Relaxed structures from a DFT study of Si on B's site in BAs (F-43m)

They can include metastable forms and reference structures, such as a clean host or a free molecule. Learned potentials proposed many of the starting structures, and made any amorphous part.

A periodic cell (As128B127Si, charge +1), relaxed in HSE06:
256
Lattice="-9.5425 9.5425 9.5425 9.5425 -9.5425 9.5425 9.5425 9.5425 -9.5425" pbc="T T T"
As 8.229 8.229 -8.229
B 9.55 7.117 -7.117
B 7.117 9.551 -7.118
As 8.346 5.937 -5.937
As 5.937 8.346 -5.937
B 4.771 4.771 -4.771
B 9.545 4.756 -4.756
B 7.154 7.154 -4.763
B 4.756 9.545 -4.757
As 3.579 3.579 -3.579
As 8.35 3.57 -3.571
As 13.115 3.581 -3.581
As 5.961 5.962 -3.573
As 10.734 5.962 -3.574
As 8.348 8.348 -3.573
As 3.57 8.35 -3.571
As 5.962 10.735 -3.574
As 3.581 13.116 -3.581
B 4.776 2.389 -2.389
B 9.543 2.381 -2.382
B 14.305 2.388 -2.388
B 2.389 4.776 -2.389
B 7.159 4.771 -2.384
B 11.926 4.772 -2.383
B 4.77 7.159 -2.384
B 9.543 7.156 -2.383
B 2.381 9.543 -2.382
B 7.156 9.543 -2.383
B 4.771 11.927 -2.383
B 2.388 14.305 -2.388
As 3.591 1.194 -1.194
As 8.35 1.191 -1.191
As 13.115 1.194 -1.194
As 1.193 3.591 -1.194
As 5.968 3.58 -1.192
As 10.734 3.578 -1.192
As 3.58 5.968 -1.192
As 8.35 5.964 -1.192
As 1.191 8.351 -1.191
As 5.964 8.35 -1.192
As 3.578 10.734 -1.192
As 1.194 13.115 -1.194
Si 0 0 0
B 4.779 0 0
B 9.542 0 0
B 14.305 0 0
B 2.425 2.425 -0.008
B 7.159 2.386 -0.001
B 11.926 2.386 0
B 0 4.779 0
B 4.786 4.786 -0.003
B 9.542 4.771 0
B 2.386 7.159 -0.001
B 7.16 7.161 -0.001
B 0 9.542 0
B 4.771 9.542 0
B 2.386 11.926 0
B 0 14.305 0
As 3.591 -1.194 1.194
As 8.35 -1.191 1.191
As 13.115 -1.194 1.194
As 5.969 1.194 1.194
As 10.734 1.191 1.191
As 15.493 1.194 1.193
As -1.194 3.591 1.194
As 3.605 3.605 1.196
As 8.35 3.578 1.192
As 13.116 3.58 1.192
As 1.194 5.969 1.194
As 5.971 5.972 1.192
As 10.734 5.964 1.192
As -1.192 8.351 1.191
As 3.578 8.351 1.192
As 8.351 8.351 1.192
As 1.191 10.734 1.191
As 5.964 10.734 1.192
As -1.195 13.116 1.194
As 3.58 13.117 1.192
As 1.193 15.493 1.194
As 1.313 1.313 1.314
B 4.776 -2.389 2.389
B 9.543 -2.382 2.381
B 14.305 -2.388 2.388
B 2.425 -0.008 2.425
B 7.159 -0.001 2.386
B 11.926 0 2.386
B -0.009 2.425 2.425
B 4.779 2.388 2.388
B 9.541 2.381 2.381
B 14.308 2.389 2.389
B -2.389 4.776 2.389
B 2.388 4.779 2.388
B 7.158 4.772 2.383
B 11.925 4.771 2.384
B -0.001 7.159 2.386
B 4.771 7.158 2.383
B 9.542 7.156 2.383
B -2.382 9.543 2.382
B 2.381 9.542 2.381
B 7.156 9.542 2.383
B 0 11.926 2.386
B 4.77 11.926 2.384
B -2.388 14.305 2.388
B 2.389 14.308 2.389
As 3.579 -3.579 3.579
As 8.35 -3.571 3.571
As 13.115 -3.581 3.581
As 1.193 -1.194 3.591
As 5.968 -1.192 3.58
As 10.734 -1.192 3.578
As -1.194 1.194 3.591
As 3.605 1.196 3.605
As 8.35 1.192 3.578
As 13.116 1.192 3.58
As -3.579 3.579 3.579
As 1.196 3.605 3.605
As 5.969 3.581 3.581
As 10.734 3.57 3.57
As -1.193 5.968 3.58
As 3.581 5.969 3.581
As 8.35 5.962 3.574
As -3.571 8.35 3.57
As 1.192 8.351 3.578
As 5.962 8.35 3.574
As -1.192 10.734 3.578
As 3.57 10.735 3.57
As -3.581 13.116 3.581
As 1.192 13.117 3.58
B 4.771 -4.771 4.771
B 9.545 -4.757 4.756
B 2.388 -2.389 4.776
B 7.159 -2.384 4.771
B 11.926 -2.383 4.772
B 0 0 4.779
B 4.786 -0.003 4.786
B 9.542 0 4.771
B -2.389 2.389 4.776
B 2.388 2.388 4.779
B 7.158 2.383 4.772
B 11.925 2.384 4.771
B -4.772 4.771 4.771
B -0.003 4.786 4.786
B 4.771 4.771 4.771
B 9.539 4.756 4.756
B -2.385 7.159 4.771
B 2.383 7.158 4.772
B 7.153 7.153 4.766
B -4.757 9.545 4.756
B 0 9.542 4.771
B 4.756 9.54 4.756
B -2.384 11.927 4.772
B 2.384 11.926 4.771
As 8.345 -5.937 5.937
As 10.739 5.937 5.937
As -5.938 8.346 5.937
As 5.937 10.739 5.937
As 5.961 -3.573 5.961
As 10.734 -3.574 5.962
As 3.58 -1.192 5.968
As 8.35 -1.192 5.964
As 1.194 1.194 5.969
As 5.972 1.192 5.972
As 10.734 1.191 5.964
As -1.193 3.58 5.968
As 3.581 3.581 5.969
As 8.35 3.574 5.962
As -3.574 5.961 5.961
As 1.192 5.972 5.972
As 5.963 5.963 5.963
As 8.348 8.349 5.951
As -1.192 8.35 5.964
As 3.574 8.35 5.962
As -3.575 10.734 5.962
As 1.191 10.734 5.964
B 9.55 -7.117 7.117
B 9.534 7.117 7.117
B 7.117 9.534 7.117
B -7.118 9.551 7.117
B 7.154 -4.763 7.154
B 4.77 -2.384 7.159
B 9.543 -2.384 7.156
B 2.386 -0.001 7.159
B 7.161 -0.001 7.161
B -0.001 2.386 7.159
B 4.771 2.383 7.158
B 9.542 2.383 7.156
B -2.385 4.771 7.159
B 2.383 4.772 7.158
B 7.153 4.766 7.153
B -4.763 7.154 7.154
B -0.001 7.161 7.161
B 4.765 7.153 7.153
B -2.384 9.543 7.156
B 2.383 9.542 7.156
As 8.229 -8.229 8.229
As -8.229 8.229 8.229
As 5.937 -5.937 8.346
As 8.348 -3.573 8.348
As -5.937 5.937 8.346
As 8.348 5.951 8.349
As -3.574 8.348 8.348
As 5.951 8.349 8.348
As 3.57 -3.571 8.35
As 1.191 -1.191 8.351
As 5.964 -1.192 8.35
As -1.192 1.191 8.351
As 3.578 1.192 8.351
As 8.351 1.192 8.351
As -3.571 3.57 8.35
As 1.192 3.578 8.351
As 5.962 3.574 8.35
As -1.192 5.964 8.35
As 3.574 5.962 8.35
As 1.191 8.351 8.351
B 4.756 -4.757 9.545
B 2.381 -2.382 9.543
B 7.156 -2.384 9.543
B 0 0 9.542
B 4.771 0 9.542
B -2.382 2.381 9.543
B 2.381 2.381 9.542
B 7.156 2.383 9.542
B -4.757 4.756 9.545
B 0 4.771 9.542
B 4.756 4.756 9.54
B 7.117 7.117 9.534
B -2.384 7.156 9.543
B 2.383 7.156 9.542
B 7.117 -7.117 9.55
B -7.118 7.117 9.55
As 5.962 -3.574 10.735
As 3.578 -1.192 10.734
As 1.191 1.191 10.734
As 5.964 1.192 10.734
As -1.192 3.578 10.734
As 3.57 3.571 10.735
As 5.937 5.937 10.739
As -3.575 5.962 10.734
As 1.191 5.964 10.734
B 4.771 -2.383 11.927
B 2.386 0 11.926
B 0 2.386 11.926
B 4.77 2.384 11.926
B -2.384 4.772 11.927
B 2.384 4.771 11.926
As 3.581 -3.581 13.116
As 1.194 -1.194 13.116
As -1.195 1.194 13.116
As 3.58 1.192 13.117
As -3.581 3.581 13.116
As 1.192 3.58 13.117
B 2.388 -2.388 14.305
B 0 0 14.305
B -2.389 2.388 14.305
B 2.389 2.389 14.308
As 1.193 1.194 15.493

A periodic cell (As128B127Si, charge +1), relaxed in DD-r2SCAN (10.7% exact exchange):
256
Lattice="-9.5469 9.5469 9.5469 9.5469 -9.5469 9.5469 9.5469 9.5469 -9.5469" pbc="T T T"
As 8.234 8.235 -8.235
B 9.554 7.121 -7.12
B 7.12 9.555 -7.12
As 8.349 5.94 -5.94
As 5.939 8.35 -5.94
B 4.772 4.774 -4.773
B 9.549 4.759 -4.758
B 7.157 7.158 -4.765
B 4.758 9.55 -4.759
As 3.58 3.581 -3.58
As 8.353 3.572 -3.572
As 13.121 3.583 -3.582
As 5.963 5.964 -3.574
As 10.738 5.965 -3.575
As 3.571 8.354 -3.572
As 8.351 8.352 -3.574
As 5.964 10.74 -3.576
As 3.581 13.122 -3.582
B 4.778 2.39 -2.39
B 9.546 2.383 -2.382
B 14.311 2.389 -2.389
B 2.389 4.779 -2.39
B 7.161 4.773 -2.385
B 11.931 4.774 -2.384
B 4.772 7.163 -2.385
B 9.546 7.16 -2.384
B 2.382 9.548 -2.382
B 7.159 9.547 -2.384
B 4.773 11.932 -2.384
B 2.388 14.312 -2.389
As 3.592 1.194 -1.194
As 8.354 1.192 -1.191
As 13.121 1.195 -1.194
As 1.193 3.593 -1.194
As 5.97 3.582 -1.192
As 10.738 3.58 -1.192
As 3.581 5.971 -1.192
As 8.353 5.967 -1.192
As 1.191 8.355 -1.192
As 5.966 8.354 -1.192
As 3.579 10.739 -1.192
As 1.194 13.122 -1.194
Si -0.001 0 0
B 4.781 0 0
B 9.546 0 0
B 14.311 0 0
B 2.425 2.426 -0.008
B 7.161 2.387 0
B 11.93 2.387 0.001
B -0.001 4.782 0
B 4.787 4.788 -0.002
B 9.546 4.773 0
B 2.386 7.163 0
B 7.163 7.164 0
B -0.001 9.547 0
B 4.772 9.547 0
B 2.386 11.931 0.001
B -0.001 14.312 0
As 3.592 -1.194 1.195
As 8.354 -1.192 1.192
As 13.121 -1.195 1.195
As 5.971 1.195 1.195
As 10.738 1.192 1.192
As 15.499 1.194 1.195
As -1.196 3.593 1.195
As 3.606 3.607 1.197
As 8.354 3.58 1.193
As 13.122 3.582 1.193
As 1.194 5.972 1.195
As 5.973 5.974 1.193
As 10.738 5.967 1.193
As -1.193 8.355 1.192
As 3.579 8.355 1.193
As 8.354 8.355 1.192
As 1.191 10.739 1.192
As 5.966 10.74 1.193
As -1.196 13.122 1.195
As 3.581 13.123 1.193
As 1.193 15.501 1.195
As 1.31 1.312 1.312
B 4.778 -2.39 2.391
B 9.546 -2.383 2.383
B 14.311 -2.389 2.39
B 2.425 -0.008 2.427
B 7.161 -0.001 2.388
B 11.93 0.001 2.388
B -0.009 2.426 2.427
B 4.781 2.389 2.39
B 9.545 2.383 2.383
B 14.314 2.39 2.391
B -2.391 4.779 2.391
B 2.388 4.782 2.39
B 7.16 4.774 2.385
B 11.93 4.773 2.386
B -0.002 7.163 2.388
B 4.773 7.162 2.385
B 9.545 7.16 2.385
B -2.384 9.548 2.383
B 2.382 9.546 2.383
B 7.159 9.546 2.385
B -0.001 11.931 2.388
B 4.772 11.931 2.386
B -2.39 14.312 2.39
B 2.389 14.315 2.391
As 3.58 -3.581 3.581
As 8.353 -3.572 3.573
As 13.121 -3.583 3.583
As 1.193 -1.194 3.594
As 5.97 -1.193 3.582
As 10.738 -1.193 3.58
As -1.196 1.194 3.594
As 3.605 1.197 3.607
As 8.354 1.193 3.58
As 13.122 1.193 3.582
As -3.582 3.581 3.581
As 1.196 3.607 3.607
As 5.971 3.583 3.583
As 10.739 3.572 3.573
As -1.194 5.971 3.582
As 3.581 5.972 3.583
As 8.353 5.965 3.576
As -3.574 8.354 3.573
As 1.191 8.355 3.58
As 5.964 8.354 3.576
As -1.194 10.739 3.58
As 3.571 10.74 3.573
As -3.584 13.122 3.583
As 1.191 13.123 3.582
B 4.772 -4.774 4.774
B 9.549 -4.759 4.759
B 2.389 -2.39 4.779
B 7.161 -2.385 4.773
B 11.931 -2.384 4.774
B -0.001 0 4.782
B 4.787 -0.003 4.788
B 9.546 0 4.774
B -2.391 2.39 4.779
B 2.388 2.389 4.782
B 7.16 2.384 4.774
B 11.93 2.385 4.773
B -4.775 4.774 4.774
B -0.004 4.788 4.788
B 4.772 4.773 4.774
B 9.543 4.759 4.759
B -2.387 7.163 4.773
B 2.383 7.162 4.774
B 7.156 7.157 4.768
B -4.76 9.55 4.759
B -0.001 9.547 4.774
B 4.758 9.544 4.759
B -2.386 11.932 4.775
B 2.384 11.931 4.773
As 8.349 -5.94 5.941
As 10.743 5.94 5.941
As -5.941 8.35 5.941
As 5.939 10.744 5.941
As 5.963 -3.575 5.965
As 10.738 -3.576 5.965
As 3.581 -1.193 5.971
As 8.353 -1.192 5.968
As 1.194 1.195 5.973
As 5.973 1.193 5.975
As 10.738 1.192 5.967
As -1.194 3.582 5.971
As 3.581 3.583 5.972
As 8.353 3.576 5.965
As -3.576 5.964 5.965
As 1.192 5.974 5.975
As 5.965 5.966 5.967
As -1.193 8.354 5.968
As 3.575 8.354 5.965
As 8.351 8.353 5.954
As -3.577 10.74 5.965
As 1.191 10.74 5.968
B 9.554 -7.121 7.121
B 9.538 7.121 7.121
B 7.12 9.539 7.121
B -7.122 9.555 7.121
B 7.157 -4.765 7.158
B 4.772 -2.385 7.163
B 9.546 -2.384 7.16
B 2.386 -0.001 7.163
B 7.163 -0.001 7.165
B -0.002 2.387 7.163
B 4.773 2.384 7.162
B 9.545 2.384 7.16
B -2.386 4.773 7.163
B 2.383 4.774 7.162
B 7.156 4.768 7.157
B -4.766 7.158 7.158
B -0.002 7.164 7.164
B 4.767 7.157 7.157
B -2.386 9.547 7.16
B 2.383 9.546 7.16
As 8.234 -8.235 8.236
As -8.236 8.235 8.236
As 5.939 -5.94 8.35
As 3.571 -3.572 8.354
As 8.351 -3.575 8.352
As 1.191 -1.192 8.355
As 5.966 -1.192 8.355
As -1.193 1.192 8.355
As 3.579 1.193 8.355
As 8.354 1.192 8.355
As -3.574 3.572 8.354
As 1.191 3.58 8.355
As 5.964 3.576 8.355
As -5.941 5.94 8.35
As -1.193 5.967 8.355
As 3.575 5.965 8.355
As 8.351 5.954 8.353
As -3.576 8.352 8.353
As 1.191 8.355 8.355
As 5.953 8.353 8.353
B 2.382 -2.383 9.548
B 7.159 -2.384 9.548
B -0.001 0 9.547
B 4.772 0 9.547
B -2.384 2.383 9.548
B 2.382 2.383 9.547
B 7.159 2.384 9.547
B -0.001 4.773 9.547
B 4.758 4.759 9.545
B 7.12 7.121 9.539
B -2.386 7.16 9.548
B 2.383 7.16 9.547
B 7.12 -7.121 9.555
B 4.758 -4.759 9.55
B -4.76 4.759 9.55
B -7.122 7.121 9.555
As 5.964 -3.576 10.74
As 3.579 -1.193 10.74
As 1.191 1.192 10.739
As 5.966 1.192 10.74
As -1.194 3.58 10.74
As 3.571 3.572 10.74
As 5.939 5.94 10.744
As -3.577 5.965 10.74
As 1.191 5.967 10.74
B 4.773 -2.384 11.933
B 2.386 0.001 11.932
B -0.001 2.387 11.932
B 4.772 2.385 11.932
B -2.386 4.774 11.933
B 2.384 4.773 11.932
As 3.581 -3.583 13.122
As 1.194 -1.195 13.122
As -1.196 1.195 13.122
As 3.581 1.193 13.123
As -3.584 3.583 13.122
As 1.192 3.582 13.123
B 2.388 -2.389 14.312
B -0.001 0 14.312
B -2.39 2.389 14.312
B 2.389 2.39 14.315
As 1.193 1.194 15.501

A periodic cell (As128B127Si, charge +1), relaxed in r2SCAN:
256
Lattice="-9.5691 9.5691 9.5691 9.5691 -9.5691 9.5691 9.5691 9.5691 -9.5691" pbc="T T T"
As 8.253 8.254 -8.254
B 9.576 7.137 -7.137
B 7.136 9.577 -7.137
As 8.368 5.954 -5.954
As 5.953 8.369 -5.954
B 4.783 4.785 -4.784
B 9.571 4.77 -4.77
B 7.173 7.174 -4.776
B 4.769 9.572 -4.77
As 3.588 3.589 -3.589
As 8.372 3.581 -3.58
As 13.151 3.591 -3.591
As 5.977 5.978 -3.583
As 10.763 5.979 -3.584
As 3.58 8.373 -3.58
As 8.37 8.371 -3.583
As 5.978 10.764 -3.584
As 3.59 13.152 -3.591
B 4.789 2.396 -2.395
B 9.569 2.388 -2.388
B 14.344 2.395 -2.394
B 2.395 4.79 -2.395
B 7.178 4.784 -2.39
B 11.959 4.785 -2.39
B 4.783 7.179 -2.39
B 9.568 7.176 -2.39
B 2.387 9.57 -2.388
B 7.175 9.57 -2.39
B 4.784 11.96 -2.39
B 2.394 14.345 -2.394
As 3.6 1.197 -1.197
As 8.373 1.195 -1.194
As 13.151 1.198 -1.197
As 1.196 3.602 -1.197
As 5.984 3.59 -1.195
As 10.763 3.588 -1.195
As 3.589 5.985 -1.195
As 8.373 5.981 -1.195
As 1.193 8.374 -1.194
As 5.98 8.374 -1.195
As 3.587 10.764 -1.195
As 1.196 13.152 -1.197
Si -0.001 0 0
B 4.792 0 0
B 9.568 0 0
B 14.344 0 0
B 2.431 2.432 -0.008
B 7.178 2.393 0
B 11.958 2.393 0.001
B -0.001 4.793 0
B 4.798 4.799 -0.002
B 9.568 4.785 0
B 2.392 7.179 0
B 7.18 7.181 0
B -0.001 9.569 0
B 4.783 9.569 0
B 2.392 11.959 0.001
B -0.001 14.345 0
As 3.6 -1.197 1.198
As 8.373 -1.195 1.195
As 13.151 -1.198 1.198
As 5.985 1.198 1.198
As 10.763 1.195 1.195
As 15.535 1.197 1.198
As -1.198 3.602 1.198
As 3.614 3.615 1.2
As 8.373 3.588 1.196
As 13.152 3.59 1.196
As 1.196 5.986 1.198
As 5.987 5.988 1.196
As 10.763 5.981 1.195
As -1.196 8.374 1.195
As 3.587 8.374 1.196
As 8.373 8.375 1.195
As 1.193 10.764 1.195
As 5.98 10.764 1.195
As -1.199 13.152 1.198
As 3.589 13.153 1.196
As 1.196 15.537 1.198
As 1.314 1.315 1.315
B 4.789 -2.396 2.396
B 9.569 -2.388 2.389
B 14.344 -2.395 2.395
B 2.431 -0.008 2.432
B 7.178 -0.001 2.393
B 11.958 0 2.393
B -0.009 2.432 2.432
B 4.792 2.395 2.395
B 9.567 2.388 2.389
B 14.347 2.396 2.396
B -2.397 4.79 2.396
B 2.394 4.793 2.395
B 7.177 4.785 2.39
B 11.958 4.784 2.391
B -0.002 7.179 2.393
B 4.784 7.178 2.39
B 9.567 7.176 2.39
B -2.39 9.57 2.389
B 2.387 9.569 2.389
B 7.175 9.569 2.39
B -0.001 11.959 2.393
B 4.783 11.959 2.391
B -2.396 14.345 2.395
B 2.395 14.348 2.396
As 3.588 -3.589 3.589
As 8.372 -3.581 3.581
As 13.151 -3.591 3.591
As 1.196 -1.197 3.602
As 5.984 -1.195 3.591
As 10.763 -1.195 3.589
As -1.198 1.197 3.602
As 3.614 1.2 3.615
As 8.373 1.195 3.589
As 13.152 1.195 3.591
As -3.59 3.589 3.589
As 1.199 3.615 3.615
As 5.985 3.591 3.591
As 10.764 3.581 3.581
As -1.197 5.985 3.591
As 3.59 5.986 3.591
As 8.373 5.979 3.585
As -3.582 8.373 3.581
As 1.194 8.374 3.588
As 5.978 8.374 3.585
As -1.197 10.764 3.589
As 3.58 10.765 3.581
As -3.592 13.152 3.591
As 1.194 13.153 3.591
B 4.783 -4.785 4.785
B 9.571 -4.77 4.77
B 2.395 -2.396 4.79
B 7.178 -2.391 4.784
B 11.959 -2.39 4.786
B -0.001 0 4.793
B 4.798 -0.003 4.8
B 9.568 0 4.785
B -2.397 2.396 4.79
B 2.394 2.395 4.794
B 7.177 2.39 4.786
B 11.958 2.391 4.784
B -4.786 4.785 4.785
B -0.004 4.799 4.8
B 4.783 4.785 4.785
B 9.565 4.77 4.77
B -2.392 7.179 4.784
B 2.389 7.178 4.786
B 7.172 7.173 4.78
B -4.771 9.572 4.77
B -0.001 9.569 4.785
B 4.769 9.566 4.77
B -2.391 11.96 4.786
B 2.39 11.959 4.784
As 8.368 -5.954 5.954
As 5.977 -3.583 5.978
As 10.763 -3.584 5.979
As 3.589 -1.195 5.985
As 8.373 -1.195 5.981
As 1.196 1.198 5.986
As 5.987 1.196 5.989
As 10.763 1.195 5.981
As -1.196 3.59 5.985
As 3.59 3.591 5.986
As 8.373 3.584 5.979
As -3.584 5.978 5.978
As 1.195 5.988 5.989
As 5.979 5.98 5.98
As 10.768 5.954 5.954
As -5.955 8.369 5.954
As -1.196 8.374 5.981
As 3.583 8.374 5.979
As 8.371 8.372 5.968
As -3.585 10.764 5.979
As 1.194 10.764 5.981
As 5.953 10.769 5.954
B 9.576 -7.137 7.138
B 9.56 7.137 7.138
B -7.138 9.577 7.138
B 7.136 9.561 7.138
B 7.173 -4.776 7.175
B 4.783 -2.391 7.18
B 9.568 -2.39 7.177
B 2.392 0 7.18
B 7.18 -0.001 7.181
B -0.002 2.393 7.18
B 4.784 2.39 7.179
B 9.567 2.39 7.177
B -2.392 4.784 7.179
B 2.389 4.785 7.179
B 7.172 4.779 7.174
B -4.777 7.174 7.175
B -0.002 7.181 7.181
B 4.778 7.173 7.174
B -2.391 9.57 7.177
B 2.389 9.569 7.177
As 8.253 -8.254 8.255
As -8.255 8.254 8.255
As 5.953 -5.954 8.37
As 3.58 -3.581 8.374
As 8.37 -3.583 8.372
As 1.194 -1.195 8.375
As 5.98 -1.195 8.374
As -1.196 1.195 8.375
As 3.587 1.195 8.375
As 8.373 1.195 8.375
As -3.582 3.581 8.374
As 1.194 3.588 8.375
As 5.978 3.584 8.374
As -5.955 5.954 8.369
As -1.196 5.981 8.374
As 3.583 5.979 8.374
As 8.371 5.968 8.372
As -3.584 8.371 8.372
As 1.194 8.374 8.375
As 5.966 8.372 8.372
B 7.136 -7.137 9.578
B 4.769 -4.77 9.572
B 2.387 -2.388 9.57
B 7.175 -2.39 9.57
B -0.001 0 9.569
B 4.783 0 9.569
B -2.389 2.388 9.57
B 2.387 2.388 9.569
B 7.175 2.39 9.569
B -4.771 4.77 9.572
B -0.001 4.785 9.569
B 4.769 4.77 9.567
B -7.138 7.137 9.577
B 7.136 7.137 9.561
B -2.391 7.176 9.57
B 2.389 7.176 9.569
As 5.978 -3.584 10.765
As 3.587 -1.195 10.764
As 1.193 1.195 10.764
As 5.98 1.195 10.765
As -1.197 3.588 10.764
As 3.58 3.581 10.765
As -3.585 5.979 10.765
As 1.194 5.981 10.765
As 5.953 5.954 10.769
B 4.784 -2.39 11.96
B 2.392 0 11.959
B -0.001 2.393 11.959
B 4.783 2.391 11.96
B -2.391 4.785 11.96
B 2.39 4.784 11.959
As 3.59 -3.591 13.153
As 1.196 -1.198 13.153
As -1.199 1.198 13.153
As 3.589 1.195 13.154
As -3.592 3.591 13.153
As 1.194 3.59 13.154
B 2.394 -2.395 14.345
B -0.001 0 14.346
B -2.396 2.395 14.345
B 2.395 2.396 14.349
As 1.196 1.197 15.537
